Relaxed surfaces of CuAl3P2Se2 (P-4m2)

Miller indices refer to the conventional cell with roughly a = 3.9 Å, c = 11.2 Å. A slab's termination, or an adsorbate's site, needn't be the most stable one. Unless it was free, the lattice is the bulk crystal's, which may come from another functional.

A (100) slab (9 Al, 3 Cu, 6 P and 6 Se atoms), relaxed in r2SCAN+rVV10 with the first 8 atoms held:
24
Lattice="3.8787 0 0 0 11.0862 0 0 0 23.8368" pbc="T T F"
Cu 0 0 10.949
P 1.939 4.181 10.949
Al 0 5.543 10.949
Se 1.939 9.683 10.949
Se 0 1.403 12.888
Al 1.939 2.832 12.888
P 0 6.905 12.888
Al 1.939 8.255 12.888
P 1.939 4.104 6.894
Se 1.939 9.528 6.946
Al 0 5.207 7.504
Cu 0 10.613 7.647
Al 1.939 2.9 8.903
Al 1.939 8.297 8.932
Se 0 1.449 9.023
P 0 6.942 9.053
Se 1.939 9.795 14.816
P 1.939 4.127 14.851
Al 0 5.551 14.901
Cu 0 0.304 15.027
Al 1.939 2.147 16.081
Al 1.939 7.871 16.231
P 0 6.813 16.898
Se 0 1.33 17.221

A (114) slab (18 Al, 6 Cu, 12 P and 12 Se atoms), relaxed in r2SCAN+rVV10:
48
Lattice="5.4854 0 0 0 15.5968 0 0 0 23.9719" pbc="T T F"
Se 1.224 5.908 6.636
P 1.414 2.044 6.988
Se 1.449 9.914 7.016
P 1.473 13.802 6.986
Al 0.328 0.124 7.611
Al 0.351 4.01 7.63
Cu 0.412 7.844 7.635
Al 0.353 11.916 7.633
Cu 2.31 5.977 8.736
Al 2.664 2.019 8.96
Se 3.914 4.09 9.034
Se 4.003 7.839 9.041
Al 2.684 13.768 9.018
P 4.052 0.103 9.133
Al 2.713 9.857 9.058
P 4.057 11.817 9.122
Cu 5.393 4.003 10.916
Se 1.299 5.984 10.943
Se 1.336 2.075 11.022
Al 5.403 7.956 11.011
P 1.306 9.889 10.979
P 1.335 13.762 11.007
Al 5.439 0.098 11.063
Al 5.431 11.841 11.072
Se 4.078 4.039 12.95
Al 2.697 6.016 12.909
Al 2.689 9.87 12.9
Se 4.042 0.13 13.029
P 4.078 7.949 12.965
P 4.049 11.823 12.993
Al 2.661 13.755 12.961
Cu 2.651 2.111 13.056
P 1.309 6.011 14.839
Se 1.171 2.024 14.938
P 1.314 9.894 14.85
Al 5.455 11.854 14.914
Se 1.26 13.872 14.931
Al 5.407 4.095 15.012
Al 5.426 7.943 14.954
Cu 5.052 0.137 15.236
Al 3.094 2.104 16.342
Al 3.096 9.795 16.339
Cu 3.155 13.867 16.337
Al 3.071 5.99 16.361
P 4.156 4.07 16.984
P 4.216 7.909 16.986
Se 4.191 11.798 16.956
Se 3.967 0.206 17.336

A (201) slab (18 Al, 6 Cu, 12 P and 12 Se atoms), relaxed in r2SCAN+rVV10 with the first 18 atoms held:
48
Lattice="3.8787 0 0 0 22.5092 0 0 0 25.3604" pbc="T T F"
Cu 0 10.252 10.649
Se 0 0.379 10.891
Al 1.939 1.787 11.137
P 1.939 14.371 11.369
Al 0 15.712 11.604
P 0 5.799 11.839
Al 1.939 7.129 12.071
Se 1.939 19.791 12.318
Cu 0 21.172 12.559
Se 0 11.3 12.801
Al 1.939 12.707 13.047
P 1.939 2.782 13.28
Al 0 4.123 13.515
P 0 16.72 13.749
Al 1.939 18.049 13.982
Se 1.939 8.202 14.228
Cu 0 9.584 14.47
Se 0 22.22 14.711
Se 0 1.011 6.625
P 1.939 14.96 7.426
Al 1.939 1.45 7.911
P 0 6.313 7.87
Al 0 15.945 8.189
Se 1.939 20.538 8.398
Cu 0 22.013 8.595
Al 1.939 7.272 8.67
Se 0 11.923 8.922
Al 1.939 13.35 9.148
P 1.939 3.322 9.39
Al 0 4.713 9.609
P 0 17.473 9.961
Al 1.939 18.856 10.056
Se 1.939 8.878 10.431
Al 1.939 1.158 15.057
P 1.939 13.604 15.195
Al 0 14.986 15.451
P 0 5.166 15.616
Al 1.939 11.375 15.868
Cu 0 20.247 15.862
Al 1.939 6.451 16.006
Se 1.939 19.052 16.232
Al 0 3.193 16.846
Se 0 10.53 16.958
P 1.939 1.995 17.251
Al 1.939 16.899 17.261
Cu 0 8.291 17.654
P 0 15.748 17.694
Se 1.939 7.176 18.219

A (312) slab (27 Al, 9 Cu, 18 P and 18 Se atoms), relaxed in r2SCAN+rVV10 with the first 28 atoms held:
72
Lattice="12.2656 0 0 4.9063 11.3544 0 0 0 24.6371" pbc="T T F"
Se 12.879 3.092 10.373
P 9.199 8.73 10.381
Al 4.906 4.62 10.663
Al 13.492 10.18 10.689
Se 6.746 0.353 10.979
P 3.066 6.07 10.97
Cu 11.039 1.855 11.275
Al 7.359 7.532 11.275
Se 9.199 3.357 11.57
P 5.52 8.995 11.579
Al 13.492 4.885 11.86
Al 9.813 10.445 11.886
Se 3.066 0.618 12.176
P 11.652 6.335 12.168
Cu 7.359 2.12 12.472
Al 3.68 7.797 12.472
Se 5.52 3.622 12.768
P 14.105 9.26 12.777
Al 9.813 5.15 13.058
Al 6.133 10.71 13.084
Se 11.652 0.883 13.374
P 7.973 6.6 13.365
Cu 3.68 2.385 13.67
Al 12.266 8.062 13.67
Se 1.84 3.887 13.965
P 10.426 9.525 13.974
Al 6.133 5.415 14.256
Al 14.719 10.975 14.282
Se 10.136 10.959 7.092
P 13.962 5.359 7.19
Se 7.953 2.856 7.652
Al 3.695 4.494 7.835
P 4.18 8.341 7.755
Al 12.278 10.415 7.96
Al 5.327 6.426 8.161
Cu 8.882 0.878 8.303
Se 6.54 11.196 8.331
P 10.331 5.663 8.39
Al 12.326 4.588 8.579
Cu 6.378 1.334 8.709
Al 14.704 7.061 8.731
Al 8.616 10.22 8.699
Se 4.341 2.684 9.24
P 12.82 8.486 9.191
Al 8.687 4.33 9.378
Al 4.898 9.773 9.412
Se 10.46 0.065 9.807
P 6.82 5.787 9.819
Cu 2.432 1.398 9.977
Al 10.998 7.192 10.013
Se 7.909 1.087 14.633
P 4.285 6.865 14.564
Al 8.638 8.336 14.943
Cu 12.525 2.39 15.079
Se 10.461 4.132 15.189
P 6.72 9.835 15.227
Cu 8.276 3.237 15.484
Al 2.576 5.525 15.567
Al 10.977 11.101 15.595
P 12.999 6.983 15.657
Al 4.59 8.885 15.681
Se 4.386 1.474 15.859
Al 2.165 0.654 16.145
Al 10.872 6.281 16.164
Se 6.748 4.691 16.411
P 15.218 10.256 16.507
Cu 4.65 3.738 16.716
Al 13.25 9.02 16.686
P 9.65 7.982 17.111
Se 12.911 1.853 17.304
P 11.154 9.658 17.477
Se 2.824 4.647 17.687

A (312) slab (27 Al, 9 Cu, 18 P and 18 Se atoms), relaxed in r2SCAN+rVV10 with the first 28 atoms held:
72
Lattice="12.2656 0 0 4.9063 11.3544 0 0 0 24.6226" pbc="T T F"
P 5.52 5.01 10.358
Se 14.105 10.647 10.367
Cu 1.227 0.795 10.663
Al 9.813 6.472 10.663
Se 11.652 2.297 10.959
P 7.973 7.935 10.967
Al 3.68 3.825 11.249
Al 12.266 9.385 11.275
P 14.105 5.275 11.556
Se 10.426 10.912 11.565
Cu 9.813 1.06 11.86
Al 6.133 6.737 11.86
Se 7.973 2.562 12.156
P 4.293 8.2 12.165
Al 12.266 4.09 12.446
Al 8.586 9.65 12.472
P 10.426 5.54 12.753
Se 6.746 11.177 12.762
Cu 6.133 1.325 13.058
Al 14.719 7.002 13.058
Se 4.293 2.827 13.354
P 12.879 8.465 13.363
Al 8.586 4.355 13.644
Al 4.906 9.915 13.67
Se 10.426 0.088 13.96
P 6.746 5.805 13.951
Cu 2.453 1.59 14.256
Al 11.039 7.267 14.256
Se 10.491 1.786 7.135
P 6.574 7.224 7.15
Al 8.577 6.296 7.685
Se 9.146 10.188 7.782
P 12.865 4.503 7.856
Al 10.287 8.158 8.025
Cu 12.057 0.613 8.196
Se 6.802 1.809 8.364
P 15.218 7.465 8.371
Al 4.951 6.379 8.547
Cu 8.947 0.849 8.591
Al 10.96 3.487 8.725
Al 7.395 8.785 8.738
Al 1.281 2.572 8.823
Cu 5.212 0.368 9.329
P 9.072 4.702 9.267
Se 5.533 10.21 9.327
Al 13.576 6.134 9.393
Se 3.299 1.918 9.82
P 11.719 7.649 9.773
Al 7.251 3.404 10.001
Al 15.806 8.954 10.042
Se 12.835 3.085 14.564
P 9.134 8.699 14.589
Al 4.949 4.639 14.885
Al 13.573 10.042 15.086
Se 6.797 0.395 15.24
P 3.054 6.073 15.215
Al 7.272 7.469 15.537
Al 9.598 10.776 15.508
Se 9.315 3.107 15.606
Al 13.174 5.179 15.619
Cu 11.247 1.363 15.765
P 5.505 9.052 15.81
Cu 7.05 2.577 16.08
Al 15.59 8.2 16.296
Se 3.143 0.804 16.533
P 11.515 6.511 16.474
Al 9.591 5.229 16.589
Al 5.825 11.232 16.723
Se 5.966 4.335 17.121
P 13.937 9.324 17.173
P 7.58 6.057 17.442
Se 11.93 1.262 17.971

A (212) slab (21 Al, 7 Cu, 14 P and 14 Se atoms), relaxed in r2SCAN+rVV10 with the first 24 atoms held:
56
Lattice="8.6731 0 0 1.7346 11.6164 0 0 0 24.5116" pbc="T T F"
Cu 8.673 2.59 10.399
Al 2.602 5.552 10.381
Al 5.204 8.398 10.399
Al 7.806 11.245 10.417
Se 4.337 1.251 10.818
Se 6.938 4.188 10.808
P 9.54 7.099 10.806
P 3.469 9.957 10.82
Al 7.806 6.07 12.036
Al 2.602 0.147 12.072
Cu 5.204 3.108 12.054
Al 1.735 8.916 12.054
Se 0.867 1.769 12.473
Se 3.469 4.706 12.463
P 6.071 7.617 12.461
P 8.673 10.475 12.475
Al 7.806 0.665 13.728
Cu 1.735 3.626 13.71
Al 4.337 6.588 13.692
Al 6.938 9.435 13.71
Se 6.071 2.288 14.129
Se 8.673 5.224 14.119
P 2.602 8.135 14.117
P 5.204 10.993 14.131
Se 5.014 3.395 7.074
Se 2.513 0.305 7.341
P 1.518 8.995 7.302
P 7.797 6.009 7.372
Al 3.55 8.061 7.558
Al 5.341 9.878 7.578
Cu 6.497 1.976 7.921
Al 5.936 5.082 8.446
Cu 3.892 1.891 8.55
Al 2.593 10.629 8.636
Al 8.675 7.81 8.654
Al 8.657 4.661 8.928
Se 7.843 0.696 9.182
Se 1.981 3.545 9.211
P 4.292 6.566 9.171
P 6.981 9.436 9.159
Al 3.531 9.949 15.445
Al 4.315 1.101 15.485
Al 1.043 6.978 15.482
Cu 7.275 3.925 15.595
P 7.943 8.55 15.663
Se 5.291 5.753 15.778
P 10.39 11.53 15.822
Se 2.652 2.864 15.878
Cu 3.101 5.123 16.522
Al 5.884 7.952 16.517
Al 0.451 2.136 16.561
Al 8.322 10.643 16.564
P 4.831 9.763 17.47
P 6.378 11.458 17.496
Se 1.732 6.603 17.61
Se 7.579 3.184 17.79

A (101) slab (9 Al, 3 Cu, 6 P and 6 Se atoms), relaxed in r2SCAN+rVV10 with the first 10 atoms held:
24
Lattice="3.8787 0 0 0 11.7452 0 0 0 24.6381" pbc="T T F"
Al 1.939 7.151 10.246
P 1.939 2.666 10.731
Al 0 3.951 11.181
Se 0 11.148 11.644
Al 1.939 0.751 12.116
Se 1.939 7.859 12.548
Cu 0 9.183 13.011
P 0 4.596 13.461
Al 1.939 5.87 13.907
P 1.939 1.385 14.392
P 1.939 3.866 6.927
Al 0 4.696 7.833
Se 0 0.631 7.922
Al 1.939 1.981 8.364
Se 1.939 9.025 8.838
Cu 0 10.333 9.25
P 0 5.884 9.861
Al 0 2.674 14.877
Se 0 9.921 15.381
Al 1.939 11.28 15.775
Cu 0 7.738 16.068
Se 1.939 6.508 16.302
Al 1.939 4.216 16.994
P 0 3.018 17.241

A (311) slab (27 Al, 9 Cu, 18 P and 18 Se atoms), relaxed in r2SCAN+rVV10 with the first 28 atoms held:
72
Lattice="11.7452 0 0 3.8428 11.6481 0 0 0 24.9623" pbc="T T F"
Al 10.994 7.997 10.416
P 4.587 1.716 10.578
Cu 11.745 1.292 10.727
P 9.08 6.692 10.877
Al 4.594 6.234 11.039
Se 9.781 0.002 11.183
Al 9.075 11.214 11.337
Se 2.605 4.953 11.491
Al 9.713 4.545 11.635
P 7.149 9.912 11.797
Cu 14.307 9.488 11.946
P 7.799 3.239 12.096
Al 3.313 2.782 12.258
Se 12.342 8.198 12.402
Al 7.794 7.761 12.556
Se 1.324 1.501 12.71
Al 8.432 1.093 12.854
P 5.868 6.459 13.016
Cu 13.026 6.035 13.166
P 10.36 11.435 13.315
Al 5.875 10.978 13.477
Se 11.062 4.746 13.621
Al 6.513 4.309 13.775
Se 3.886 9.697 13.929
Al 10.994 9.289 14.073
P 4.587 3.007 14.235
Cu 11.745 2.583 14.385
P 9.08 7.983 14.535
Se 13.156 10.412 7.211
Se 2.967 2.986 7.305
P 9.715 5.727 7.427
P 7.027 8.586 7.944
Cu 15.168 11.169 7.865
P 7.755 2.098 8.25
Al 8.538 10.289 8.258
Al 3.524 0.952 8.423
Al 9.453 3.643 8.432
Se 11.703 6.775 8.365
Cu 14.16 8.941 8.607
Al 7.948 6.628 8.797
Al 8.448 -0.001 9.102
Se 1.339 0.115 9.136
Al 4.02 3.811 9.141
P 5.873 5.164 9.379
P 10.419 10.207 9.664
Cu 12.684 5.26 9.823
Al 5.924 9.547 9.763
Al 6.651 3.001 10.091
Se 11.178 3.442 10.057
Se 3.847 8.353 10.272
Al 4.708 7.538 14.836
Se 9.747 1.187 14.894
Al 5.207 0.891 15.075
Se 2.702 6.168 15.165
Al 9.831 5.898 15.302
P 7.121 11.173 15.501
P 7.951 4.576 15.66
Cu 14.959 10.87 15.856
Al 3.377 3.926 16.016
Al 8.012 2.314 16.069
Cu 12.653 7.25 16.181
Se 12.119 9.595 16.164
Al 7.693 8.96 16.343
Se 1.259 2.942 16.489
Al 1.522 0.598 16.712
Al 6.221 5.452 16.923
P 5.76 7.712 16.912
Al 10.114 8.501 17.068
P 6.109 1.676 17.179
Se 10.871 6.213 17.412
P 5.033 3.61 17.712
Se 3.848 11.218 18.027

A (310) slab (27 Al, 9 Cu, 18 P and 18 Se atoms), relaxed in r2SCAN+rVV10 with the first 32 atoms held:
72
Lattice="11.0862 0 0 0 12.2656 0 0 0 25.7924" pbc="T T F"
Cu 0 1.227 10.75
Al 5.543 1.227 10.75
Al 2.832 7.359 10.75
Al 8.255 7.359 10.75
Se 1.403 5.52 11.363
P 6.905 5.52 11.363
P 4.181 11.652 11.363
Se 9.683 11.652 11.363
Al 2.832 3.68 11.976
Al 8.255 3.68 11.976
Cu 0 9.813 11.976
Al 5.543 9.813 11.976
Se 1.403 1.84 12.59
P 6.905 1.84 12.59
P 4.181 7.973 12.59
Se 9.683 7.973 12.59
Al 2.832 0 13.203
Al 8.255 0 13.203
Cu 0 6.133 13.203
Al 5.543 6.133 13.203
P 4.181 4.293 13.816
Se 9.683 4.293 13.816
Se 1.403 10.426 13.816
P 6.905 10.426 13.816
Cu 0 2.453 14.429
Al 5.543 2.453 14.429
Al 2.832 8.586 14.429
Al 8.255 8.586 14.429
P 4.181 0.613 15.043
Se 9.683 0.613 15.043
Se 1.403 6.746 15.043
P 6.905 6.746 15.043
Se 9.337 10.476 7.384
P 6.473 4.193 7.525
P 3.969 10.352 7.545
Al 4.974 0.118 7.672
Al 4.764 2.625 7.906
Cu 11.062 11.629 8.234
Al 7.749 2.723 8.682
Al 5.125 8.733 8.727
P 4.015 6.74 8.834
Se 9.469 6.887 8.808
Cu 10.563 9 8.758
P 6.942 0.549 8.943
Se 1.566 0.799 8.922
Al 8.337 10.964 9.44
Al 2.74 11.086 9.446
Al 5.504 5.069 9.52
Cu 10.6 5.284 9.995
Se 9.657 3.091 10.084
P 4.23 3.135 10.176
Se 1.383 9.2 10.151
P 6.906 9.225 10.182
Al 2.827 4.892 15.716
Al 5.632 11.15 15.699
Al 8.311 4.888 15.782
Cu 0.405 10.603 15.959
P 4.266 9.298 16.224
Al 8.658 10.963 16.263
P 6.608 3.333 16.356
Se 9.748 8.93 16.357
Al 2.41 1.047 16.453
Al 7.713 1.417 16.48
Se 1.298 3.085 16.508
Al 5.183 7.189 16.517
Cu 0.24 6.713 17.153
Al 2.363 9.411 17.493
P 6.983 11.772 17.54
Se 9.54 5.362 17.674
P 3.802 5.829 17.755
Se 1.42 11.61 17.885
Se 2.119 7.304 18.597

A (310) slab (27 Al, 9 Cu, 18 P and 18 Se atoms), relaxed in r2SCAN+rVV10 with the first 28 atoms held:
72
Lattice="11.0862 0 0 0 12.2656 0 0 0 25.1791" pbc="T T F"
Se 1.403 1.84 10.75
P 6.905 1.84 10.75
P 4.181 7.973 10.75
Se 9.683 7.973 10.75
Al 2.832 0 11.363
Al 8.255 0 11.363
Cu 0 6.133 11.363
Al 5.543 6.133 11.363
P 4.181 4.293 11.976
Se 9.683 4.293 11.976
Se 1.403 10.426 11.976
P 6.905 10.426 11.976
Cu 0 2.453 12.59
Al 5.543 2.453 12.59
Al 2.832 8.586 12.59
Al 8.255 8.586 12.59
P 4.181 0.613 13.203
Se 9.683 0.613 13.203
Se 1.403 6.746 13.203
P 6.905 6.746 13.203
Al 2.832 4.906 13.816
Al 8.255 4.906 13.816
Cu 0 11.039 13.816
Al 5.543 11.039 13.816
Se 1.403 3.066 14.429
P 6.905 3.066 14.429
P 4.181 9.199 14.429
Se 9.683 9.199 14.429
Se 1.154 0.249 6.796
P 7.476 1.067 7.297
Cu 2.427 1.964 7.599
Se 1.531 8.848 7.98
Se 9.173 2.552 8.05
P 6.783 9.315 8.107
P 4.17 3.118 8.2
Al 4.804 5.357 8.228
Al 2.337 11.065 8.152
Al 8.026 11.285 8.261
Cu 0.087 1.193 8.789
Al 5.63 1.364 8.829
Al 2.953 7.099 8.916
Al 7.865 7.665 9.273
P 6.89 5.537 9.422
Se 1.311 5.425 9.494
P 4.188 11.711 9.462
Se 9.868 11.543 9.69
Cu 0.349 9.65 9.922
Al 8.264 3.615 10.067
Al 2.842 3.666 10.097
Al 5.535 9.831 10.082
Al 8.305 1.186 15.14
Al 2.834 1.266 15.118
Al 5.678 7.37 15.064
Cu 0.12 7.439 15.2
Al 2.689 7.372 15.499
P 4.14 5.611 15.606
P 6.842 11.664 15.636
Se 9.693 5.573 15.69
Se 1.39 11.709 15.771
Cu 10.632 3.356 15.871
Al 5.162 3.51 15.9
Al 8.884 8.05 16.433
Al 3.026 10.102 16.545
Cu 10.224 11.721 16.925
Al 5.136 0.157 17.02
Se 9.512 1.707 17.05
P 3.89 2.078 17.084
P 6.737 7.575 17.05
Se 1.448 8.298 17.171
Al 6.746 9.879 17.312
Se 9.165 9.896 17.998
P 4.602 10.569 18.212
